Relaxed structures: I4mm BaSrTi2O6(100) [perovskite (110)] on P-4m2 HgCdTe2(100) [zincblende (110)]

2 cells of BaSrTi2O6(100) on 3 of HgCdTe2(100), with [001] along [011]; the film is strained by +1.6% and +0.9% in the plane and −0.1% along its normal. The learned potential PET-MAD placed the film on the substrate, for up to three pairs of terminations. DFT then relaxed up to 6 Å on each side of the interface, with the rest of the substrate held and the rest of the film rigid, and the same atoms of each slab alone.

The strained slab of I4mm BaSrTi2O6(100) [perovskite (110)] alone (14 Ba, 84 O, 14 Sr and 28 Ti atoms), relaxed in r2SCAN+rVV10:
140
Lattice="4.6089 6.5552 0 -9.2178 6.5552 0 0 0 32" pbc="T T F"
O -2.499 5.565 6.584
O 2.241 6.844 6.572
O -7.108 8.843 6.584
O -2.368 10.122 6.572
Ba -0.128 1.27 7.497
Ba -4.737 4.548 7.497
O -2.412 2.926 7.645
O -7.02 6.203 7.645
Sr 2.198 4.557 7.705
Ti -1.486 4.726 7.726
O -0.122 6.203 7.719
Ti 1.231 7.671 7.729
Sr -2.41 7.834 7.705
Ti -6.095 8.004 7.726
O -4.731 9.481 7.719
Ti -3.378 10.948 7.729
O 0.08 3.648 8.877
O -4.529 6.926 8.877
O -0.279 8.771 8.881
O -4.888 12.048 8.881
O -2.333 5.251 9.232
O 2.116 7.145 9.222
O -6.942 8.528 9.232
O -2.493 10.423 9.222
O -0.093 1.311 10.409
Sr -2.469 2.902 10.442
Ti 0.902 2.889 10.399
O -4.702 4.588 10.409
O 2.229 4.591 10.422
Ti 3.313 6.124 10.431
Sr -7.078 6.179 10.442
Ti -3.707 6.167 10.399
O -2.38 7.869 10.422
Ti -1.296 9.402 10.431
Ba -0.127 6.179 10.461
Ba -4.736 9.456 10.461
O -0.113 3.748 11.75
O -4.722 7.026 11.75
O -0.041 8.652 11.763
O -4.649 11.93 11.763
O -2.405 5.407 11.885
O 2.242 6.985 11.858
O -7.014 8.685 11.885
O -2.366 10.263 11.858
Ba -0.151 1.268 13.203
O -2.362 2.935 13.201
Ba -4.76 4.546 13.203
Ti -1.378 4.542 13.203
Sr 2.115 4.536 13.204
O -6.971 6.213 13.201
O -0.043 6.203 13.202
Ti -5.987 7.819 13.203
Sr -2.494 7.814 13.204
Ti 0.928 7.82 13.203
O -4.652 9.481 13.202
Ti -3.681 11.097 13.203
O -0.047 3.73 14.603
O -2.367 5.364 14.579
O -4.656 7.008 14.603
O 2.243 7.003 14.611
O -6.976 8.642 14.579
O -0.048 8.646 14.588
O -2.366 10.28 14.611
O -4.656 11.924 14.588
O -0.043 1.287 15.989
Sr -2.494 2.898 15.991
Ti 0.928 2.903 15.99
O -4.652 4.564 15.989
O 2.247 4.574 15.988
Sr -7.103 6.175 15.991
Ti -3.681 6.181 15.99
Ba -0.151 6.185 15.99
Ti 3.231 6.181 15.99
O -2.362 7.852 15.988
Ba -4.76 9.462 15.99
Ti -1.378 9.458 15.99
O -0.048 3.73 17.375
O -2.366 5.364 17.398
O -4.656 7.008 17.375
O 2.242 7.003 17.366
O -6.974 8.642 17.398
O -0.047 8.647 17.39
O -2.367 10.281 17.366
O -4.656 11.924 17.39
Ba -0.151 1.268 18.777
O -2.362 2.935 18.775
Ba -4.76 4.546 18.777
Ti -1.378 4.542 18.777
Sr 2.115 4.536 18.778
O -6.971 6.213 18.775
O -0.043 6.203 18.776
Ti -5.987 7.819 18.777
Sr -2.494 7.814 18.778
Ti 0.928 7.82 18.777
O -4.652 9.481 18.776
Ti -3.681 11.097 18.777
O -0.047 3.73 20.177
O -2.367 5.364 20.153
O -4.656 7.008 20.177
O 2.243 7.003 20.186
O -6.976 8.642 20.153
O -0.048 8.646 20.162
O -2.366 10.28 20.186
O -4.656 11.924 20.162
Sr -2.462 2.863 21.537
Sr -7.071 6.14 21.537
Ba -0.15 6.179 21.527
Ba -4.759 9.456 21.527
O -0.029 1.285 21.566
Ti 0.99 2.823 21.564
O -4.638 4.562 21.566
O 2.224 4.595 21.567
Ti -3.619 6.101 21.564
Ti 3.226 6.181 21.583
O -2.385 7.873 21.567
Ti -1.383 9.459 21.583
O -0.25 3.751 22.787
O -4.859 7.028 22.787
O 0.011 8.621 22.779
O -4.598 11.899 22.779
O -2.537 5.542 23.129
O 2.359 6.938 23.065
O -7.146 8.82 23.129
O -2.25 10.215 23.065
Ti -1.099 4.387 24.256
Sr 2.12 4.573 24.283
O -0.047 6.2 24.277
Ti -5.708 7.665 24.256
Sr -2.489 7.85 24.283
Ti 0.755 7.953 24.277
O -4.656 9.478 24.277
Ti -3.854 11.231 24.277
O -2.433 2.943 24.351
O -7.042 6.221 24.351
Ba -0.112 1.28 24.511
Ba -4.721 4.558 24.511
O 0.018 3.753 25.44
O -4.591 7.031 25.44
O -0.355 8.669 25.421
O -4.964 11.947 25.421

The interface (14 Ba, 15 Cd, 15 Hg, 84 O, 14 Sr, 30 Te and 28 Ti atoms), relaxed in r2SCAN+rVV10:
200
Lattice="4.6089 6.5552 0 -9.2178 6.5552 0 0 0 56" pbc="T T F"
Te 0.003 1.511 7.035
Te -4.606 8.066 7.035
Te 0.003 8.066 7.035
Cd -2.301 2.846 7.855
Cd -6.91 9.401 7.855
Cd -2.301 9.401 7.855
Hg 0.003 0.12 9.458
Hg -4.606 6.675 9.458
Hg 0.003 6.675 9.458
Te -6.912 4.975 9.626
Te -2.304 4.975 9.626
Te 2.305 4.975 9.626
Te 0 1.646 11.88
Cd -2.304 3.278 11.88
Cd 2.304 3.278 11.88
Te -4.609 8.201 11.88
Te 0 8.201 11.88
Cd -2.304 9.833 11.88
Hg 0 0 14.185
Te -2.304 4.909 14.185
Te 2.304 4.909 14.185
Hg -4.609 6.555 14.185
Hg 0 6.555 14.185
Te -2.304 11.464 14.185
Te 0 1.646 16.489
Cd -2.304 3.278 16.489
Cd 2.304 3.278 16.489
Te -4.609 8.201 16.489
Te 0 8.201 16.489
Cd -2.304 9.833 16.489
Hg 0 0 18.794
Te -2.304 4.909 18.794
Te 2.304 4.909 18.794
Hg -4.609 6.555 18.794
Hg 0 6.555 18.794
Te -2.304 11.464 18.794
Te 0 1.646 21.098
Cd -2.304 3.278 21.098
Cd 2.304 3.278 21.098
Te -4.609 8.201 21.098
Te 0 8.201 21.098
Cd -2.304 9.833 21.098
Hg 0 0 23.403
Te -2.304 4.909 23.403
Te 2.304 4.909 23.403
Hg -4.609 6.555 23.403
Hg 0 6.555 23.403
Te -2.304 11.464 23.403
Cd -2.396 3.115 25.526
Te -4.537 8.356 25.595
Te -0.012 1.645 25.683
Cd 2.301 3.283 25.717
Te -0.073 8.116 25.775
Cd -2.217 9.983 25.866
Hg -4.623 6.301 27.409
Hg 0.057 5.917 27.571
Hg -4.733 12.929 27.747
Te -2.402 4.718 27.778
Te 2.375 4.584 28.193
Te -6.918 5.012 28.239
O -0.087 0.668 29.964
O -4.66 9.016 30.042
O -4.542 3.701 30.142
O -0.13 5.875 30.14
Ba -6.981 8.064 30.93
O -0.014 3.214 31.198
Ti -5.625 4.562 31.181
Ba -2.362 4.779 31.152
Ti 0.888 4.926 31.243
O -4.62 6.418 31.151
Ti -3.709 8.181 31.238
Sr -4.633 11.32 31.181
Ti -1.082 1.365 31.285
O 2.26 6.49 31.26
Sr -0.026 8.052 31.297
O -2.312 9.655 31.267
O -2.458 2.434 32.422
O 2.467 3.906 32.379
O -7.119 5.719 32.403
O -2.168 7.151 32.456
O -0.092 0.802 32.679
O -4.722 4.099 32.747
O -4.581 8.767 32.715
O 0.06 5.488 32.763
Ti -8.123 6.344 33.926
Sr -4.719 6.415 33.927
O -6.937 8.104 33.91
Ti -5.942 9.675 33.899
O -4.609 11.377 33.935
Ti -3.555 3.103 33.981
Sr -0.091 3.119 33.969
O -2.314 4.811 33.97
Ti -1.315 6.395 33.954
Ba 2.261 6.409 33.99
O 0.005 8.103 33.957
Ba -2.369 9.681 33.971
O -2.28 2.328 35.3
O 2.263 3.976 35.26
O -6.875 5.604 35.279
O -2.327 7.26 35.297
O 0.007 0.675 35.358
O -4.595 3.929 35.388
O -0.021 5.645 35.413
O -4.634 8.909 35.393
Ti -1.303 1.496 36.723
O 0.015 3.166 36.721
Ti -5.912 4.773 36.723
Ba -2.383 4.777 36.723
Ti 0.999 4.773 36.723
O -4.594 6.444 36.721
O 2.334 6.434 36.722
Sr -0.116 8.045 36.724
Ba -6.992 8.054 36.723
Ti -3.609 8.05 36.723
O -2.275 9.712 36.722
Sr -4.725 11.323 36.724
O 0.012 0.679 38.132
O -2.279 2.322 38.108
O -4.597 3.956 38.132
O 2.33 3.961 38.124
O -6.888 5.6 38.108
O 0.01 5.595 38.099
O -2.278 7.239 38.124
O -4.599 8.873 38.099
Ti -3.609 3.134 39.51
Sr -0.116 3.129 39.511
O -2.275 4.795 39.509
Ti -8.218 6.412 39.51
Sr -4.725 6.406 39.511
Ti -1.303 6.412 39.511
Ba 2.226 6.416 39.51
O -6.884 8.073 39.509
O 0.015 8.083 39.508
Ti -5.912 9.69 39.511
Ba -2.383 9.693 39.51
O -4.594 11.36 39.508
O 0.01 0.679 40.886
O -2.278 2.322 40.911
O -4.599 3.957 40.886
O 2.33 3.961 40.895
O -6.887 5.6 40.911
O 0.012 5.595 40.919
O -2.279 7.239 40.895
O -4.597 8.873 40.919
Ti -1.303 1.496 42.298
O 0.015 3.166 42.295
Ti -5.912 4.773 42.298
Ba -2.383 4.777 42.297
Ti 0.999 4.773 42.298
O -4.594 6.444 42.295
O 2.334 6.434 42.297
Sr -0.116 8.045 42.298
Ba -6.992 8.054 42.297
Ti -3.609 8.05 42.298
O -2.275 9.712 42.297
Sr -4.725 11.323 42.298
O 0.012 0.679 43.706
O -2.279 2.322 43.682
O -4.597 3.956 43.706
O 2.33 3.961 43.698
O -6.888 5.6 43.682
O 0.01 5.595 43.674
O -2.278 7.239 43.698
O -4.599 8.873 43.674
Ba 2.227 6.41 45.048
Ba -2.382 9.687 45.048
Ti -3.614 3.134 45.103
Sr -0.084 3.094 45.058
O -2.26 4.793 45.086
Ti -1.242 6.332 45.085
Ti -8.223 6.412 45.103
Sr -4.693 6.371 45.058
O -6.869 8.071 45.086
O -0.008 8.104 45.087
Ti -5.85 9.609 45.085
O -4.616 11.381 45.087
O -2.221 2.297 46.3
O 2.127 3.981 46.308
O -6.83 5.574 46.3
O -2.482 7.259 46.308
O 0.127 0.614 46.585
O -4.481 3.891 46.585
O -0.16 5.773 46.65
O -4.769 9.051 46.65
Ti -1.476 1.629 47.798
Ti 1.278 4.618 47.776
Ti -6.085 4.907 47.798
O 2.33 6.431 47.798
Ti -3.331 7.896 47.776
Sr -0.111 8.081 47.804
O -2.279 9.709 47.798
Sr -4.72 11.359 47.804
O -0.056 3.174 47.872
O -4.665 6.452 47.872
Ba -2.344 4.789 48.032
Ba -6.953 8.066 48.032
O -2.587 2.345 48.941
O -7.195 5.623 48.941
O 2.395 3.984 48.961
O -2.214 7.262 48.961
